Relaxed structures from a DFT study of CF3 adsorbed on bare Rh(111)

They can include metastable forms and reference structures, such as a clean host or a free molecule. Learned potentials proposed many of the starting structures, and made any amorphous part.

A slab (CF3Rh64), relaxed in r2SCAN+rVV10 with the first 32 atoms held:
68
Lattice="10.7142 0 0 -5.3571 9.2788 0 0 0 23" pbc="T T F"
Rh 0 1.546 5
Rh 2.679 1.546 5
Rh 5.357 1.546 5
Rh 8.036 1.546 5
Rh -1.339 3.866 5
Rh 1.339 3.866 5
Rh 4.018 3.866 5
Rh 6.696 3.866 5
Rh -2.679 6.186 5
Rh 0 6.186 5
Rh 2.679 6.186 5
Rh 5.357 6.186 5
Rh -4.018 8.506 5
Rh -1.339 8.506 5
Rh 1.339 8.506 5
Rh 4.018 8.506 5
Rh 1.339 0.773 7.187
Rh 4.018 0.773 7.187
Rh 6.696 0.773 7.187
Rh 9.375 0.773 7.187
Rh 0 3.093 7.187
Rh 2.679 3.093 7.187
Rh 5.357 3.093 7.187
Rh 8.036 3.093 7.187
Rh -1.339 5.413 7.187
Rh 1.339 5.413 7.187
Rh 4.018 5.413 7.187
Rh 6.696 5.413 7.187
Rh -2.679 7.732 7.187
Rh 0 7.732 7.187
Rh 2.679 7.732 7.187
Rh 5.357 7.732 7.187
Rh 2.674 0.003 9.334
Rh 1.338 2.328 9.336
Rh 4.011 2.33 9.342
Rh 6.691 2.322 9.335
Rh 9.37 2.322 9.335
Rh 0.001 4.645 9.336
Rh 5.347 4.645 9.335
Rh 8.031 4.643 9.335
Rh 2.674 4.651 9.344
Rh -1.336 6.96 9.341
Rh 1.342 6.958 9.344
Rh 4.005 6.956 9.344
Rh 6.685 6.962 9.338
Rh -0.001 9.276 9.337
Rh 2.675 9.275 9.335
Rh 5.347 9.275 9.341
Rh 2.671 1.547 11.489
Rh 5.35 1.549 11.49
Rh -0.006 1.551 11.491
Rh 8.029 1.555 11.487
Rh -1.35 3.868 11.486
Rh 1.325 3.864 11.484
Rh 4.014 3.864 11.494
Rh 6.691 3.868 11.487
Rh -2.689 6.19 11.49
Rh -0.016 6.191 11.492
Rh 5.36 6.189 11.486
Rh -4.022 8.511 11.489
Rh -1.352 8.513 11.49
Rh 1.325 8.52 11.485
Rh 4.012 8.515 11.492
Rh 2.672 6.19 11.631
C 2.659 6.201 13.643
F 3.297 5.129 14.19
F 1.406 6.188 14.178
F 3.268 7.297 14.179

A slab (CF3Rh64), relaxed in r2SCAN+rVV10 with the first 32 atoms held:
68
Lattice="10.7142 0 0 -5.3571 9.2788 0 0 0 23" pbc="T T F"
Rh 0 1.546 5
Rh 2.679 1.546 5
Rh 5.357 1.546 5
Rh 8.036 1.546 5
Rh -1.339 3.866 5
Rh 1.339 3.866 5
Rh 4.018 3.866 5
Rh 6.696 3.866 5
Rh -2.679 6.186 5
Rh 0 6.186 5
Rh 2.679 6.186 5
Rh 5.357 6.186 5
Rh -4.018 8.506 5
Rh -1.339 8.506 5
Rh 1.339 8.506 5
Rh 4.018 8.506 5
Rh 1.339 0.773 7.187
Rh 4.018 0.773 7.187
Rh 6.696 0.773 7.187
Rh 9.375 0.773 7.187
Rh 0 3.093 7.187
Rh 2.679 3.093 7.187
Rh 5.357 3.093 7.187
Rh 8.036 3.093 7.187
Rh -1.339 5.413 7.187
Rh 1.339 5.413 7.187
Rh 4.018 5.413 7.187
Rh 6.696 5.413 7.187
Rh -2.679 7.732 7.187
Rh 0 7.732 7.187
Rh 2.679 7.732 7.187
Rh 5.357 7.732 7.187
Rh 2.674 0.003 9.334
Rh 1.337 2.33 9.341
Rh 4.01 2.328 9.338
Rh 6.691 2.322 9.335
Rh 9.37 2.322 9.335
Rh 0.001 4.644 9.336
Rh 5.347 4.645 9.335
Rh 8.031 4.643 9.335
Rh 2.675 4.652 9.344
Rh -1.338 6.961 9.337
Rh 1.341 6.957 9.344
Rh 4.005 6.957 9.344
Rh 6.684 6.96 9.342
Rh 0.001 9.275 9.342
Rh 2.674 9.275 9.336
Rh 5.349 9.276 9.337
Rh -0.007 1.549 11.491
Rh 2.671 1.547 11.489
Rh 5.348 1.553 11.49
Rh 8.029 1.554 11.486
Rh -1.35 3.868 11.487
Rh 1.328 3.866 11.492
Rh 4.017 3.862 11.486
Rh 6.692 3.869 11.487
Rh -2.685 6.19 11.49
Rh -0.02 6.19 11.485
Rh 5.357 6.19 11.494
Rh -4.022 8.512 11.489
Rh -1.352 8.512 11.49
Rh 1.327 8.517 11.493
Rh 4.013 8.519 11.484
Rh 2.672 6.189 11.631
C 2.654 6.193 13.642
F 2.024 5.109 14.177
F 3.9 6.195 14.191
F 2.022 7.277 14.177

A slab (CF3Rh64), relaxed in rev-vdW-DF2 with the first 32 atoms held:
68
Lattice="10.7806 0 0 -5.3903 9.3363 0 0 0 23.1426" pbc="T T F"
Rh 0 1.556 5.031
Rh 2.696 1.556 5.031
Rh 5.39 1.556 5.031
Rh 8.086 1.556 5.031
Rh -1.347 3.89 5.031
Rh 1.347 3.89 5.031
Rh 4.043 3.89 5.031
Rh 6.737 3.89 5.031
Rh -2.696 6.224 5.031
Rh 0 6.224 5.031
Rh 2.696 6.224 5.031
Rh 5.39 6.224 5.031
Rh -4.043 8.559 5.031
Rh -1.347 8.559 5.031
Rh 1.347 8.559 5.031
Rh 4.043 8.559 5.031
Rh 1.347 0.778 7.232
Rh 4.043 0.778 7.232
Rh 6.737 0.778 7.232
Rh 9.433 0.778 7.232
Rh 0 3.112 7.232
Rh 2.696 3.112 7.232
Rh 5.39 3.112 7.232
Rh 8.086 3.112 7.232
Rh -1.347 5.447 7.232
Rh 1.347 5.447 7.232
Rh 4.043 5.447 7.232
Rh 6.738 5.447 7.232
Rh -2.696 7.78 7.232
Rh 0 7.78 7.232
Rh 2.696 7.78 7.232
Rh 5.39 7.78 7.232
Rh 2.689 0.003 9.395
Rh 1.345 2.343 9.397
Rh 4.034 2.345 9.401
Rh 6.731 2.337 9.395
Rh 9.427 2.337 9.395
Rh -0.001 4.674 9.396
Rh 2.689 4.682 9.406
Rh 5.38 4.674 9.395
Rh 8.079 4.673 9.395
Rh -1.346 7.004 9.401
Rh 1.35 7.002 9.407
Rh 4.028 6.999 9.407
Rh 6.726 7.006 9.398
Rh -0.003 9.335 9.397
Rh 2.69 9.334 9.395
Rh 5.379 9.334 9.4
Rh -0.006 1.562 11.563
Rh 2.687 1.558 11.561
Rh 5.382 1.56 11.562
Rh 8.078 1.565 11.559
Rh -1.359 3.893 11.559
Rh 1.333 3.889 11.555
Rh 4.039 3.888 11.563
Rh 6.732 3.893 11.559
Rh -2.706 6.229 11.562
Rh -0.018 6.229 11.562
Rh 5.393 6.227 11.558
Rh -4.048 8.565 11.561
Rh -1.36 8.566 11.562
Rh 1.333 8.574 11.557
Rh 4.036 8.569 11.561
Rh 2.688 6.229 11.712
C 2.676 6.24 13.746
F 3.32 5.159 14.295
F 1.414 6.225 14.284
F 3.291 7.343 14.285

A slab (CF3Rh64), relaxed in vdW-DF2 with the first 32 atoms held:
68
Lattice="11.1738 0 0 -5.5869 9.6768 0 0 0 23.9867" pbc="T T F"
Rh 0 1.612 5.214
Rh 2.794 1.612 5.214
Rh 5.587 1.612 5.214
Rh 8.381 1.612 5.214
Rh -1.396 4.032 5.214
Rh 1.396 4.032 5.214
Rh 4.19 4.032 5.214
Rh 6.983 4.032 5.214
Rh -2.794 6.451 5.214
Rh 0 6.451 5.214
Rh 2.794 6.451 5.214
Rh 5.587 6.451 5.214
Rh -4.19 8.871 5.214
Rh -1.396 8.871 5.214
Rh 1.396 8.871 5.214
Rh 4.19 8.871 5.214
Rh 1.396 0.806 7.495
Rh 4.19 0.806 7.495
Rh 6.983 0.806 7.495
Rh 9.777 0.806 7.495
Rh 0 3.226 7.495
Rh 2.794 3.226 7.495
Rh 5.587 3.226 7.495
Rh 8.381 3.226 7.495
Rh -1.396 5.645 7.495
Rh 1.396 5.645 7.495
Rh 4.19 5.645 7.495
Rh 6.983 5.645 7.495
Rh -2.794 8.064 7.495
Rh 0 8.064 7.495
Rh 2.794 8.064 7.495
Rh 5.587 8.064 7.495
Rh 2.788 0.003 9.733
Rh 1.395 2.429 9.736
Rh 4.182 2.431 9.739
Rh 6.977 2.422 9.734
Rh 9.772 2.422 9.734
Rh 0.002 4.845 9.733
Rh 5.576 4.845 9.732
Rh 8.375 4.843 9.734
Rh 2.788 4.857 9.748
Rh -1.393 7.259 9.739
Rh 1.404 7.254 9.748
Rh 4.172 7.252 9.749
Rh 6.97 7.261 9.736
Rh -0.001 9.673 9.736
Rh 2.79 9.672 9.733
Rh 5.576 9.673 9.739
Rh -0.005 1.619 11.985
Rh 2.786 1.614 11.98
Rh 5.58 1.615 11.982
Rh 8.373 1.622 11.978
Rh -1.408 4.035 11.978
Rh 1.382 4.032 11.973
Rh 4.188 4.029 11.98
Rh 6.979 4.034 11.978
Rh -2.804 6.456 11.982
Rh -0.019 6.456 11.98
Rh 5.589 6.453 11.976
Rh -4.195 8.877 11.981
Rh -1.409 8.878 11.982
Rh 1.384 8.885 11.975
Rh 4.184 8.882 11.977
Rh 2.786 6.456 12.2
C 2.778 6.464 14.266
F 3.451 5.38 14.827
F 1.498 6.425 14.818
F 3.38 7.594 14.818
